Relaxed surfaces of Pt3Te4 (R-3m)

Miller indices refer to the conventional cell with roughly a = 4.0 Å, c = 35.4 Å. A slab's termination, or an adsorbate's site, needn't be the most stable one. Unless it was free, the lattice is the bulk crystal's, which may come from another functional.

A (0001) slab (Pt3Te4), relaxed in r2SCAN+rVV10 with the first 3 atoms held:
7
Lattice="3.9961 0 0 -1.998 3.4607 0 0 0 23.5831" pbc="T T F"
Pt 1.998 1.154 9.807
Te 0 0 11.024
Te 0 2.307 13.69
Te 0 0 7.131
Pt 0 2.307 8.345
Pt 1.998 1.154 15.065
Te 0 0 16.458
